Relaxed crystal structures

CsV6Sb6 (C2/m), relaxed in r2SCAN+rVV10:
{"group": "C2/m", "cell": {"a": 9.269, "b": 5.609, "c": 11.914, "beta": 102.14}, "sites": [["Cs", "2a", 0, 0, 0], ["V", "4i", 0.3954, 0, 0.5912], ["V", "8j", 0.1423, 0.2551, 0.5972], ["Sb", "4i", 0.1084, 0, 0.3978], ["Sb", "4i", 0.2773, 0, 0.7881], ["Sb", "4i", 0.3903, 0, 0.2084]]}

CsTa2V4Sb6 (C2/m), relaxed in r2SCAN+rVV10:
{"group": "C2/m", "cell": {"a": 9.435, "b": 5.741, "c": 11.995, "beta": 102.38}, "sites": [["Cs", "2a", 0, 0, 0], ["Ta", "4i", 0.3962, 0, 0.5949], ["V", "8j", 0.1428, 0.249, 0.6047], ["Sb", "4i", 0.1125, 0, 0.4012], ["Sb", "4i", 0.2753, 0, 0.7955], ["Sb", "4i", 0.3853, 0, 0.2021]]}

Hf4C3Sb2 (P-3m1), relaxed in r2SCAN+rVV10:
{"group": "P-3m1", "cell": {"a": 3.304, "c": 16.342}, "sites": [["C", "1a", 0, 0, 0], ["Hf", "2d", "1/3", "2/3", 0.079], ["C", "2d", "2/3", "1/3", 0.166], ["Hf", "2c", 0, 0, 0.2371], ["Sb", "2d", "1/3", "2/3", 0.3836]]}

CsHf16C12Sb8 (P-3m1), relaxed in r2SCAN+rVV10:
{"group": "P-3m1", "cell": {"a": 6.625, "c": 19.138}, "sites": [["Cs", "1b", 0, 0, 0.5], ["C", "1a", 0, 0, 0], ["C", "3e", 0.5, 0, 0], ["Hf", "2d", "2/3", "1/3", 0.0672], ["Hf", "6i", 0.1667, 0.8333, 0.0672], ["C", "2d", "1/3", "2/3", 0.1418], ["C", "6i", 0.8334, 0.1666, 0.1416], ["Hf", "2c", 0, 0, 0.2019], ["Hf", "6i", 0.5002, 0.4998, 0.2019], ["Sb", "2d", "2/3", "1/3", 0.3265], ["Sb", "6i", 0.1678, 0.8322, 0.3251]]}

CsHf20C16Sb8 (P-3m1), relaxed in r2SCAN+rVV10:
{"group": "P-3m1", "cell": {"a": 6.61, "c": 21.836}, "sites": [["Cs", "1b", 0, 0, 0.5], ["Hf", "1a", 0, 0, 0], ["Hf", "3e", 0.5, 0, 0], ["C", "2d", "2/3", "1/3", 0.0614], ["C", "6i", 0.1667, 0.8333, 0.0614], ["Hf", "2d", "1/3", "2/3", 0.1197], ["Hf", "6i", 0.8333, 0.1667, 0.1197], ["C", "2c", 0, 0, 0.1853], ["C", "6i", 0.5, 0.5, 0.1852], ["Hf", "2d", "2/3", "1/3", 0.2384], ["Hf", "6i", 0.1668, 0.8332, 0.2385], ["Sb", "2d", "1/3", "2/3", 0.3474], ["Sb", "6i", 0.8324, 0.1676, 0.346]]}

CsHf25C20Sb10 (C2/m), relaxed in r2SCAN+rVV10:
{"group": "C2/m", "cell": {"a": 5.724, "b": 16.518, "c": 21.813, "beta": 89.91}, "sites": [["Cs", "2c", 0, 0, 0.5], ["Hf", "2a", 0, 0, 0], ["Hf", "4g", 0, 0.2, 0], ["Hf", "4g", 0, 0.4, 0], ["C", "4i", 0.333, 0, 0.0614], ["C", "8j", 0.3331, 0.2, 0.0615], ["C", "8j", 0.333, 0.4, 0.0615], ["Hf", "4i", 0.6663, 0, 0.1197], ["Hf", "8j", 0.6662, 0.2, 0.1197], ["Hf", "8j", 0.6663, 0.4, 0.1197], ["C", "4i", -0.0014, 0, 0.1854], ["C", "8j", -0.0007, 0.1999, 0.1855], ["C", "8j", -0.0012, 0.3999, 0.1855], ["Hf", "4i", 0.3316, 0, 0.2385], ["Hf", "8j", 0.3325, 0.2002, 0.2388], ["Hf", "8j", 0.3321, 0.3999, 0.2386], ["Sb", "4i", 0.6595, 0, 0.3463], ["Sb", "8j", 0.6662, 0.1995, 0.348], ["Sb", "8j", 0.6658, 0.3984, 0.3463]]}

CsHf12B16Sb8 (P-3m1), relaxed in r2SCAN+rVV10:
{"group": "P-3m1", "cell": {"a": 6.367, "c": 18.372}, "sites": [["Cs", "1b", 0, 0, 0.5], ["Hf", "1a", 0, 0, 0], ["Hf", "3e", 0.5, 0, 0], ["B", "2d", "2/3", "1/3", 0.0939], ["B", "6i", 0.1667, 0.8333, 0.0939], ["B", "2d", "1/3", "2/3", 0.0945], ["B", "6i", 0.8333, 0.1667, 0.0945], ["Hf", "2c", 0, 0, 0.1854], ["Hf", "6i", 0.5002, 0.4998, 0.1856], ["Sb", "2d", "2/3", "1/3", 0.3184], ["Sb", "6i", 0.1675, 0.8325, 0.3166]]}

Hf20C16Sb8I (P-3m1), relaxed in r2SCAN+rVV10:
{"group": "P-3m1", "cell": {"a": 6.594, "c": 21.462}, "sites": [["I", "1b", 0, 0, 0.5], ["Hf", "1a", 0, 0, 0], ["Hf", "3e", 0.5, 0, 0], ["C", "2d", "2/3", "1/3", 0.0625], ["C", "6i", 0.1666, 0.8334, 0.0625], ["Hf", "2d", "1/3", "2/3", 0.1219], ["Hf", "6i", 0.8337, 0.1663, 0.1215], ["C", "2c", 0, 0, 0.1892], ["C", "6i", 0.4996, 0.5004, 0.1885], ["Hf", "2d", "2/3", "1/3", 0.2411], ["Hf", "6i", 0.1666, 0.8334, 0.2433], ["Sb", "2d", "1/3", "2/3", 0.3571], ["Sb", "6i", 0.8298, 0.1702, 0.3552]]}

Hf20TlC16Sb8 (P-3m1), relaxed in r2SCAN+rVV10:
{"group": "P-3m1", "cell": {"a": 6.609, "c": 20.763}, "sites": [["Tl", "1b", 0, 0, 0.5], ["Hf", "1a", 0, 0, 0], ["Hf", "3e", 0.5, 0, 0], ["C", "2d", "2/3", "1/3", 0.0646], ["C", "6i", 0.1667, 0.8333, 0.0646], ["Hf", "2d", "1/3", "2/3", 0.1257], ["Hf", "6i", 0.8334, 0.1666, 0.1257], ["C", "2c", 0, 0, 0.195], ["C", "6i", 0.5, 0.5, 0.1947], ["Hf", "2d", "2/3", "1/3", 0.2505], ["Hf", "6i", 0.1669, 0.8331, 0.2508], ["Sb", "2d", "1/3", "2/3", 0.3659], ["Sb", "6i", 0.8319, 0.1681, 0.3638]]}

Hf20InC16Sb8 (P-3m1), relaxed in r2SCAN+rVV10:
{"group": "P-3m1", "cell": {"a": 6.611, "c": 20.316}, "sites": [["In", "1b", 0, 0, 0.5], ["Hf", "1a", 0, 0, 0], ["Hf", "3e", 0.5, 0, 0], ["C", "2d", "2/3", "1/3", 0.0659], ["C", "6i", 0.1666, 0.8334, 0.066], ["Hf", "2d", "1/3", "2/3", 0.1288], ["Hf", "6i", 0.8335, 0.1665, 0.1287], ["C", "2c", 0, 0, 0.1995], ["C", "6i", 0.4999, 0.5001, 0.1989], ["Hf", "2d", "2/3", "1/3", 0.2554], ["Hf", "6i", 0.167, 0.833, 0.2567], ["Sb", "2d", "1/3", "2/3", 0.3747], ["Sb", "6i", 0.8305, 0.1695, 0.3716]]}

Hf16Ta4TlC16Sb8 (P-3m1), relaxed in r2SCAN+rVV10:
{"group": "P-3m1", "cell": {"a": 6.546, "c": 20.697}, "sites": [["Tl", "1b", 0, 0, 0.5], ["Ta", "1a", 0, 0, 0], ["Ta", "3e", 0.5, 0, 0], ["C", "2d", "2/3", "1/3", 0.0599], ["C", "6i", 0.1666, 0.8334, 0.0599], ["Hf", "2d", "1/3", "2/3", 0.1243], ["Hf", "6i", 0.8333, 0.1667, 0.1243], ["C", "2c", 0, 0, 0.1919], ["C", "6i", 0.4999, 0.5001, 0.1915], ["Hf", "2d", "2/3", "1/3", 0.2486], ["Hf", "6i", 0.1669, 0.8331, 0.249], ["Sb", "2d", "1/3", "2/3", 0.3653], ["Sb", "6i", 0.8319, 0.1681, 0.3631]]}

Hf16Ta4TlC16Sb8 (C2/m), relaxed in r2SCAN+rVV10:
{"group": "C2/m", "cell": {"a": 11.324, "b": 6.54, "c": 20.72, "beta": 90.05}, "sites": [["Tl", "2c", 0, 0, 0.5], ["Hf", "2a", 0, 0, 0], ["Hf", "2b", 0, 0.5, 0], ["Hf", "4e", 0.25, 0.25, 0], ["C", "4i", 0.1642, 0, 0.0651], ["C", "4i", 0.6643, 0, 0.0651], ["C", "8j", 0.4192, 0.25, 0.0645], ["Hf", "4i", 0.3335, 0, 0.1262], ["Hf", "4i", 0.8335, 0, 0.1262], ["Ta", "8j", 0.5827, 0.2499, 0.1266], ["C", "4i", 0.0019, 0, 0.1907], ["C", "4i", 0.5019, 0, 0.1904], ["C", "8j", 0.2478, 0.2499, 0.1915], ["Hf", "4i", 0.1667, 0, 0.2498], ["Hf", "4i", 0.6664, 0, 0.2495], ["Hf", "8j", 0.4169, 0.2495, 0.2489], ["Sb", "4i", 0.3336, 0, 0.3649], ["Sb", "4i", 0.8325, 0, 0.3628], ["Sb", "8j", 0.584, 0.248, 0.3631]]}

Hf16Ta4TlC16Sb8 (R3m), relaxed in r2SCAN+rVV10:
{"group": "R3m", "cell": {"a": 6.546, "c": 62.034}, "sites": [["Tl", "3a", 0, 0, 0.1674], ["Ta", "3a", 0, 0, 0], ["Ta", "9b", 0.5, 0.5, 0], ["C", "3a", 0, 0, 0.6867], ["C", "9b", 0.1666, 0.8334, 0.02], ["Hf", "3a", 0, 0, 0.3748], ["Hf", "9b", 0.8334, 0.1666, 0.0414], ["C", "3a", 0, 0, 0.064], ["C", "9b", 0.4999, 0.5001, 0.0639], ["Hf", "3a", 0, 0, 0.7496], ["Hf", "9b", 0.1669, 0.8331, 0.083], ["Sb", "3a", 0, 0, 0.4552], ["Sb", "9b", 0.8319, 0.1681, 0.1212], ["C", "3a", 0, 0, 0.3133], ["C", "9b", 0.8334, 0.1666, 0.98], ["Hf", "3a", 0, 0, 0.6253], ["Hf", "9b", 0.1667, 0.8333, 0.9586], ["C", "3a", 0, 0, 0.936], ["C", "9b", 0.4998, 0.5002, 0.9361], ["Hf", "3a", 0, 0, 0.2503], ["Hf", "9b", 0.8329, 0.1671, 0.9171], ["Sb", "3a", 0, 0, 0.5449], ["Sb", "9b", 0.1647, 0.8353, 0.8788]]}
